Relaxed structures from a DFT study of CoCp(CO) adsorbed on Co/Si-terminated CoSi(100)

They can include metastable forms and reference structures, such as a clean host or a free molecule. Learned potentials proposed many of the starting structures, and made any amorphous part.

A slab (C6Co49H5OSi48), relaxed in rev-vdW-DF2 with the first 48 atoms held:
109
Lattice="12.4992 0 0 -3.1248 9.3744 0 0 0 25" pbc="T T F"
Co 0 2.219 6
Co 6.25 2.219 6
Co 3.125 5.344 6
Co 9.374 5.344 6
Co 0 8.469 6
Co 6.25 8.469 6
Si 0.983 0 6.055
Si 7.232 0 6.055
Si 4.107 3.125 6.055
Si 10.357 3.125 6.055
Si 0.983 6.25 6.055
Si 7.232 6.25 6.055
Si 4.687 0.58 6.874
Si 10.937 0.58 6.874
Co 2.468 1.562 6.929
Co 8.718 1.562 6.929
Si 1.562 3.704 6.874
Si 7.812 3.704 6.874
Co -0.657 4.687 6.929
Co 5.593 4.687 6.929
Si -1.562 6.829 6.874
Si 4.687 6.829 6.874
Co 2.468 7.812 6.929
Co 8.718 7.812 6.929
Co 4.687 2.468 8.21
Co 10.937 2.468 8.21
Co 1.562 5.593 8.21
Co 7.812 5.593 8.21
Co -1.562 8.718 8.21
Co 4.687 8.718 8.21
Si 0.58 1.562 8.264
Si 6.829 1.562 8.264
Si 3.704 4.687 8.264
Si 9.954 4.687 8.264
Si 0.58 7.812 8.264
Si 6.829 7.812 8.264
Co 5.344 0 9.139
Co 11.594 0 9.139
Si 3.125 0.983 9.084
Si 9.374 0.983 9.084
Co 2.219 3.125 9.139
Co 8.469 3.125 9.139
Si 0 4.107 9.084
Si 6.25 4.107 9.084
Co -0.906 6.25 9.139
Co 5.344 6.25 9.139
Si 3.125 7.232 9.084
Si 9.374 7.232 9.084
Co 0.011 2.218 10.429
Co 6.265 2.211 10.43
Co 9.383 5.338 10.426
Co 3.131 5.358 10.432
Co 0.014 8.467 10.425
Co 6.27 8.465 10.414
Si 4.111 3.138 10.488
Si 10.355 3.132 10.49
Si 7.235 6.239 10.494
Si 0.98 6.263 10.506
Si -2.139 9.37 10.496
Si 4.119 9.365 10.463
Si 4.693 0.581 11.304
Si 10.954 0.559 11.297
Co 2.483 1.549 11.293
Co 8.744 1.536 11.308
Si 1.559 3.709 11.301
Si 7.812 3.685 11.331
Co -0.65 4.663 11.315
Co 5.595 4.665 11.323
Si -1.557 6.814 11.306
Si 4.693 6.822 11.29
Co 8.744 7.774 11.312
Co 2.457 7.847 11.356
Co 4.714 2.459 12.611
Co 10.971 2.475 12.598
Co 1.598 5.625 12.627
Co 7.831 5.577 12.612
Co -1.496 8.741 12.626
Co 4.737 8.726 12.573
Si 6.865 1.463 12.7
Si 6.87 7.786 12.846
Si 0.597 1.558 12.851
Si 9.959 4.631 12.897
Si 3.724 4.684 12.856
Si 0.627 7.797 12.882
Si 3.162 0.962 13.42
Co 2.196 3.082 13.404
Co -0.927 6.199 13.408
Co 5.304 6.262 13.412
Co 8.486 9.302 13.395
Si 9.514 0.886 13.472
Co 8.506 2.941 13.512
Si 0.079 4.072 13.473
Si 3.211 7.205 13.46
Si 9.467 7.167 13.47
Si 6.231 4.194 13.563
Co 2.226 9.349 13.685
Co 6.385 2.291 14.726
C 8.171 3.066 15.286
C 4.478 0.482 15.539
C 2.63 9.217 15.765
H 0.417 9.333 15.772
C 4.673 1.908 15.938
H 3.865 2.638 15.962
H 2.751 8.163 16.014
C 6.652 0.844 16.329
O 8.56 3.387 16.353
C 5.901 2.024 16.638
H 7.656 0.626 16.69
H 6.237 2.859 17.247

A slab (C6Co49H5OSi48), relaxed in rev-vdW-DF2 with the first 48 atoms held:
109
Lattice="12.4992 0 0 -3.1248 9.3744 0 0 0 25" pbc="T T F"
Co 0 2.219 6
Co 6.25 2.219 6
Co 3.125 5.344 6
Co 9.374 5.344 6
Co 0 8.469 6
Co 6.25 8.469 6
Si 0.983 0 6.055
Si 7.232 0 6.055
Si 4.107 3.125 6.055
Si 10.357 3.125 6.055
Si 0.983 6.25 6.055
Si 7.232 6.25 6.055
Si 4.687 0.58 6.874
Si 10.937 0.58 6.874
Co 2.468 1.562 6.929
Co 8.718 1.562 6.929
Si 1.562 3.704 6.874
Si 7.812 3.704 6.874
Co -0.657 4.687 6.929
Co 5.593 4.687 6.929
Si -1.562 6.829 6.874
Si 4.687 6.829 6.874
Co 2.468 7.812 6.929
Co 8.718 7.812 6.929
Co 4.687 2.468 8.21
Co 10.937 2.468 8.21
Co 1.562 5.593 8.21
Co 7.812 5.593 8.21
Co -1.562 8.718 8.21
Co 4.687 8.718 8.21
Si 0.58 1.562 8.264
Si 6.829 1.562 8.264
Si 3.704 4.687 8.264
Si 9.954 4.687 8.264
Si 0.58 7.812 8.264
Si 6.829 7.812 8.264
Co 5.344 0 9.139
Co 11.594 0 9.139
Si 3.125 0.983 9.084
Si 9.374 0.983 9.084
Co 2.219 3.125 9.139
Co 8.469 3.125 9.139
Si 0 4.107 9.084
Si 6.25 4.107 9.084
Co -0.906 6.25 9.139
Co 5.344 6.25 9.139
Si 3.125 7.232 9.084
Si 9.374 7.232 9.084
Co 0.009 2.215 10.424
Co 6.259 2.215 10.43
Co 9.388 5.338 10.427
Co 3.139 5.352 10.428
Co 0.016 8.47 10.424
Co 6.266 8.466 10.423
Si 7.238 0.001 10.489
Si 4.104 3.124 10.491
Si 10.358 3.122 10.495
Si 7.236 6.248 10.494
Si 0.987 6.256 10.488
Si -2.145 9.37 10.488
Si 4.703 0.572 11.311
Si 10.945 0.57 11.306
Co 8.743 1.533 11.31
Co 2.466 1.552 11.328
Si 1.575 3.691 11.315
Si 7.818 3.692 11.305
Co -0.638 4.657 11.31
Co 5.613 4.657 11.305
Si -1.553 6.808 11.303
Si 4.707 6.827 11.294
Co 2.478 7.814 11.342
Co 8.735 7.786 11.313
Co 4.732 2.467 12.613
Co 10.995 2.495 12.62
Co 1.6 5.603 12.597
Co 7.854 5.606 12.612
Co -1.532 8.71 12.602
Co 4.74 8.733 12.607
Si 6.865 1.538 12.822
Si 0.608 1.558 12.837
Si 3.736 4.694 12.788
Si 9.979 4.671 12.846
Si 0.616 7.768 12.85
Si 6.866 7.795 12.855
Si 3.146 0.838 13.408
Co 8.459 3.069 13.406
Co -0.908 6.183 13.422
Co 5.338 6.193 13.396
Co 8.466 9.328 13.408
Si 9.473 0.949 13.479
Co 2.297 3.082 13.527
Si 0.104 4.069 13.468
Si 6.328 4.053 13.482
Si 3.23 7.168 13.465
Si 9.46 7.183 13.473
Co 2.218 9.321 13.49
Co 3.927 2.013 15.101
C 2.746 3.541 15.255
H 2.689 9.021 15.413
C 5.222 0.492 15.815
H 6.725 2.169 15.881
O 2.534 4.324 16.119
C 5.749 1.787 16.175
H 0.123 8.9 16.32
C 3.909 0.386 16.399
C 4.793 2.453 16.971
C 3.645 1.594 17.099
H 4.881 3.457 17.377
H 2.729 1.836 17.632

A slab (C6Co49H5OSi48), relaxed in rev-vdW-DF2 with the first 48 atoms held:
109
Lattice="12.4992 0 0 -3.1248 9.3744 0 0 0 25" pbc="T T F"
Co 0 2.219 6
Co 6.25 2.219 6
Co 3.125 5.344 6
Co 9.374 5.344 6
Co 0 8.469 6
Co 6.25 8.469 6
Si 0.983 0 6.055
Si 7.232 0 6.055
Si 4.107 3.125 6.055
Si 10.357 3.125 6.055
Si 0.983 6.25 6.055
Si 7.232 6.25 6.055
Si 4.687 0.58 6.874
Si 10.937 0.58 6.874
Co 2.468 1.562 6.929
Co 8.718 1.562 6.929
Si 1.562 3.704 6.874
Si 7.812 3.704 6.874
Co -0.657 4.687 6.929
Co 5.593 4.687 6.929
Si -1.562 6.829 6.874
Si 4.687 6.829 6.874
Co 2.468 7.812 6.929
Co 8.718 7.812 6.929
Co 4.687 2.468 8.21
Co 10.937 2.468 8.21
Co 1.562 5.593 8.21
Co 7.812 5.593 8.21
Co -1.562 8.718 8.21
Co 4.687 8.718 8.21
Si 0.58 1.562 8.264
Si 6.829 1.562 8.264
Si 3.704 4.687 8.264
Si 9.954 4.687 8.264
Si 0.58 7.812 8.264
Si 6.829 7.812 8.264
Co 5.344 0 9.139
Co 11.594 0 9.139
Si 3.125 0.983 9.084
Si 9.374 0.983 9.084
Co 2.219 3.125 9.139
Co 8.469 3.125 9.139
Si 0 4.107 9.084
Si 6.25 4.107 9.084
Co -0.906 6.25 9.139
Co 5.344 6.25 9.139
Si 3.125 7.232 9.084
Si 9.374 7.232 9.084
Co 0.015 2.214 10.419
Co 6.268 2.211 10.433
Co 9.378 5.334 10.423
Co 3.138 5.351 10.43
Co 0.013 8.467 10.425
Co 6.272 8.476 10.415
Si 4.113 3.134 10.495
Si 10.358 3.127 10.483
Si 7.231 6.244 10.49
Si 0.984 6.257 10.498
Si -2.142 9.373 10.489
Si 4.118 9.371 10.482
Si 4.696 0.574 11.307
Si 10.958 0.561 11.297
Co 2.479 1.546 11.293
Co 8.731 1.565 11.346
Si 1.562 3.705 11.297
Si 7.802 3.688 11.338
Co -0.644 4.663 11.298
Co 5.606 4.666 11.331
Si -1.559 6.818 11.293
Si 4.694 6.821 11.291
Co 2.472 7.821 11.335
Co 8.733 7.775 11.305
Co 4.708 2.454 12.604
Co 10.99 2.474 12.583
Co 1.603 5.623 12.617
Co 7.834 5.585 12.608
Co -1.524 8.728 12.605
Co 4.75 8.716 12.589
Si 6.896 1.474 12.765
Si 0.605 1.554 12.846
Si 9.964 4.673 12.798
Si 3.733 4.681 12.857
Si 0.608 7.796 12.851
Si 6.878 7.785 12.857
Si 3.157 0.948 13.416
Co 2.199 3.086 13.397
Co -0.928 6.193 13.394
Co 5.316 6.25 13.407
Co 8.482 9.312 13.4
Si 9.506 0.893 13.469
Si 0.087 4.074 13.461
Si 3.21 7.205 13.467
Si 9.459 7.171 13.467
Co 2.187 9.343 13.51
Co 8.579 3.024 13.593
Si 6.274 4.181 13.593
Co 6.225 2.28 14.727
C 9.227 3.396 15.163
H 1.958 9.076 15.645
C 5.478 0.703 15.874
H 3.63 2.006 15.917
C 4.696 1.897 16.099
H 7.669 0.316 16.199
O 9.735 3.665 16.173
C 6.826 1.002 16.258
C 5.55 2.902 16.622
C 6.865 2.354 16.717
H 5.254 3.912 16.897
H 7.736 2.869 17.104

A slab (C6Co49H5OSi48), relaxed in rev-vdW-DF2 with the first 48 atoms held:
109
Lattice="12.4992 0 0 -3.1248 9.3744 0 0 0 25" pbc="T T F"
Co 0 2.219 6
Co 6.25 2.219 6
Co 3.125 5.344 6
Co 9.374 5.344 6
Co 0 8.469 6
Co 6.25 8.469 6
Si 0.983 0 6.055
Si 7.232 0 6.055
Si 4.107 3.125 6.055
Si 10.357 3.125 6.055
Si 0.983 6.25 6.055
Si 7.232 6.25 6.055
Si 4.687 0.58 6.874
Si 10.937 0.58 6.874
Co 2.468 1.562 6.929
Co 8.718 1.562 6.929
Si 1.562 3.704 6.874
Si 7.812 3.704 6.874
Co -0.657 4.687 6.929
Co 5.593 4.687 6.929
Si -1.562 6.829 6.874
Si 4.687 6.829 6.874
Co 2.468 7.812 6.929
Co 8.718 7.812 6.929
Co 4.687 2.468 8.21
Co 10.937 2.468 8.21
Co 1.562 5.593 8.21
Co 7.812 5.593 8.21
Co -1.562 8.718 8.21
Co 4.687 8.718 8.21
Si 0.58 1.562 8.264
Si 6.829 1.562 8.264
Si 3.704 4.687 8.264
Si 9.954 4.687 8.264
Si 0.58 7.812 8.264
Si 6.829 7.812 8.264
Co 5.344 0 9.139
Co 11.594 0 9.139
Si 3.125 0.983 9.084
Si 9.374 0.983 9.084
Co 2.219 3.125 9.139
Co 8.469 3.125 9.139
Si 0 4.107 9.084
Si 6.25 4.107 9.084
Co -0.906 6.25 9.139
Co 5.344 6.25 9.139
Si 3.125 7.232 9.084
Si 9.374 7.232 9.084
Co 0.016 2.218 10.429
Co 6.271 2.219 10.414
Co 9.384 5.338 10.426
Co 3.136 5.355 10.433
Co 0.012 8.47 10.419
Co 6.263 8.464 10.423
Si 7.238 0.001 10.492
Si 4.108 3.14 10.471
Si 10.359 3.12 10.496
Si 7.231 6.247 10.499
Si 0.988 6.256 10.495
Si -2.146 9.373 10.495
Si 4.702 0.578 11.276
Si 10.947 0.566 11.304
Co 8.747 1.533 11.31
Co 2.461 1.567 11.334
Si 1.588 3.686 11.339
Si 7.817 3.691 11.306
Co -0.64 4.659 11.304
Co 5.61 4.657 11.306
Si -1.555 6.809 11.3
Si 4.695 6.819 11.308
Co 8.736 7.783 11.314
Co 2.466 7.826 11.354
Co 4.745 2.46 12.556
Co 10.998 2.487 12.624
Co 1.6 5.588 12.608
Co 7.848 5.602 12.615
Co -1.523 8.709 12.609
Co 4.727 8.73 12.607
Si 6.866 1.544 12.837
Si 3.731 4.65 12.839
Si 9.976 4.671 12.848
Si 0.621 1.552 12.868
Si 0.633 7.756 12.871
Si 6.856 7.791 12.859
Si 3.158 0.833 13.382
Co 8.459 3.063 13.404
Si 0.069 4.077 13.446
Co -0.913 6.19 13.414
Co 5.327 6.185 13.404
Co 8.466 9.323 13.401
Si 9.471 0.941 13.477
Si 6.322 4.034 13.486
Si 3.223 7.181 13.504
Si 9.458 7.178 13.469
Co 2.25 9.321 13.532
Co 2.3 3.015 13.642
Co 4.404 1.735 14.947
C 5.606 0.415 15.393
C 2.692 3.743 15.579
H 2.24 4.735 15.581
C 1.973 2.517 15.744
H 0.891 2.424 15.848
C 4.044 3.513 16.118
H 4.797 4.295 16.205
O 6.234 0.003 16.308
C 2.898 1.558 16.37
H 2.599 0.566 16.709
C 4.07 2.267 16.806
H 4.828 1.914 17.502

A slab (C6Co49H5OSi48), relaxed in rev-vdW-DF2 with the first 48 atoms held:
109
Lattice="12.4992 0 0 -3.1248 9.3744 0 0 0 25" pbc="T T F"
Co 0 2.219 6
Co 6.25 2.219 6
Co 3.125 5.344 6
Co 9.374 5.344 6
Co 0 8.469 6
Co 6.25 8.469 6
Si 0.983 0 6.055
Si 7.232 0 6.055
Si 4.107 3.125 6.055
Si 10.357 3.125 6.055
Si 0.983 6.25 6.055
Si 7.232 6.25 6.055
Si 4.687 0.58 6.874
Si 10.937 0.58 6.874
Co 2.468 1.562 6.929
Co 8.718 1.562 6.929
Si 1.562 3.704 6.874
Si 7.812 3.704 6.874
Co -0.657 4.687 6.929
Co 5.593 4.687 6.929
Si -1.562 6.829 6.874
Si 4.687 6.829 6.874
Co 2.468 7.812 6.929
Co 8.718 7.812 6.929
Co 4.687 2.468 8.21
Co 10.937 2.468 8.21
Co 1.562 5.593 8.21
Co 7.812 5.593 8.21
Co -1.562 8.718 8.21
Co 4.687 8.718 8.21
Si 0.58 1.562 8.264
Si 6.829 1.562 8.264
Si 3.704 4.687 8.264
Si 9.954 4.687 8.264
Si 0.58 7.812 8.264
Si 6.829 7.812 8.264
Co 5.344 0 9.139
Co 11.594 0 9.139
Si 3.125 0.983 9.084
Si 9.374 0.983 9.084
Co 2.219 3.125 9.139
Co 8.469 3.125 9.139
Si 0 4.107 9.084
Si 6.25 4.107 9.084
Co -0.906 6.25 9.139
Co 5.344 6.25 9.139
Si 3.125 7.232 9.084
Si 9.374 7.232 9.084
Co 0.014 2.228 10.432
Co 6.267 2.212 10.423
Co 3.145 5.35 10.422
Co 9.385 5.339 10.429
Co 0.013 8.457 10.426
Co 6.261 8.463 10.425
Si 0.981 0.003 10.477
Si 4.116 3.123 10.489
Si 10.358 3.13 10.502
Si 7.232 6.245 10.495
Si 0.991 6.25 10.491
Si 4.105 9.369 10.506
Si 4.707 0.575 11.296
Si 10.937 0.574 11.307
Co 2.475 1.548 11.278
Co 8.729 1.527 11.322
Si 1.581 3.71 11.289
Si 7.825 3.681 11.307
Co 5.625 4.647 11.314
Co -0.654 4.702 11.345
Si -1.558 6.814 11.319
Si 4.7 6.811 11.306
Co 2.487 7.797 11.337
Co 8.73 7.791 11.298
Co 4.725 2.459 12.605
Co 10.975 2.496 12.621
Co 1.632 5.618 12.605
Co 7.877 5.613 12.618
Co -1.538 8.734 12.594
Co 4.716 8.709 12.622
Si 0.543 7.781 12.729
Si 3.758 4.65 12.846
Si 6.854 7.804 12.847
Si 0.608 1.546 12.855
Si 6.839 1.5 12.9
Si 9.991 4.681 12.854
Si 3.149 0.973 13.423
Co 2.212 3.081 13.391
Co 8.461 3.062 13.407
Si 0.111 4.036 13.436
Co 5.383 6.167 13.395
Si 9.438 7.214 13.443
Co 8.46 9.325 13.42
Si 9.459 0.935 13.479
Si 6.362 4.039 13.468
Co 2.137 9.259 13.522
Si 3.288 7.111 13.552
Co -0.882 6.18 13.657
Co 1.379 7.264 14.78
C -0.354 5.154 15.438
C 1.903 9.058 15.35
H -0.793 4.188 15.732
C -1.155 6.358 15.666
C 1.029 5.511 15.901
H 10.291 6.31 15.95
H 1.836 4.779 15.956
C -0.272 7.346 16.279
O 5.125 0.233 16.39
C 0.965 6.725 16.638
H -0.604 8.324 16.626
H 1.714 7.129 17.317
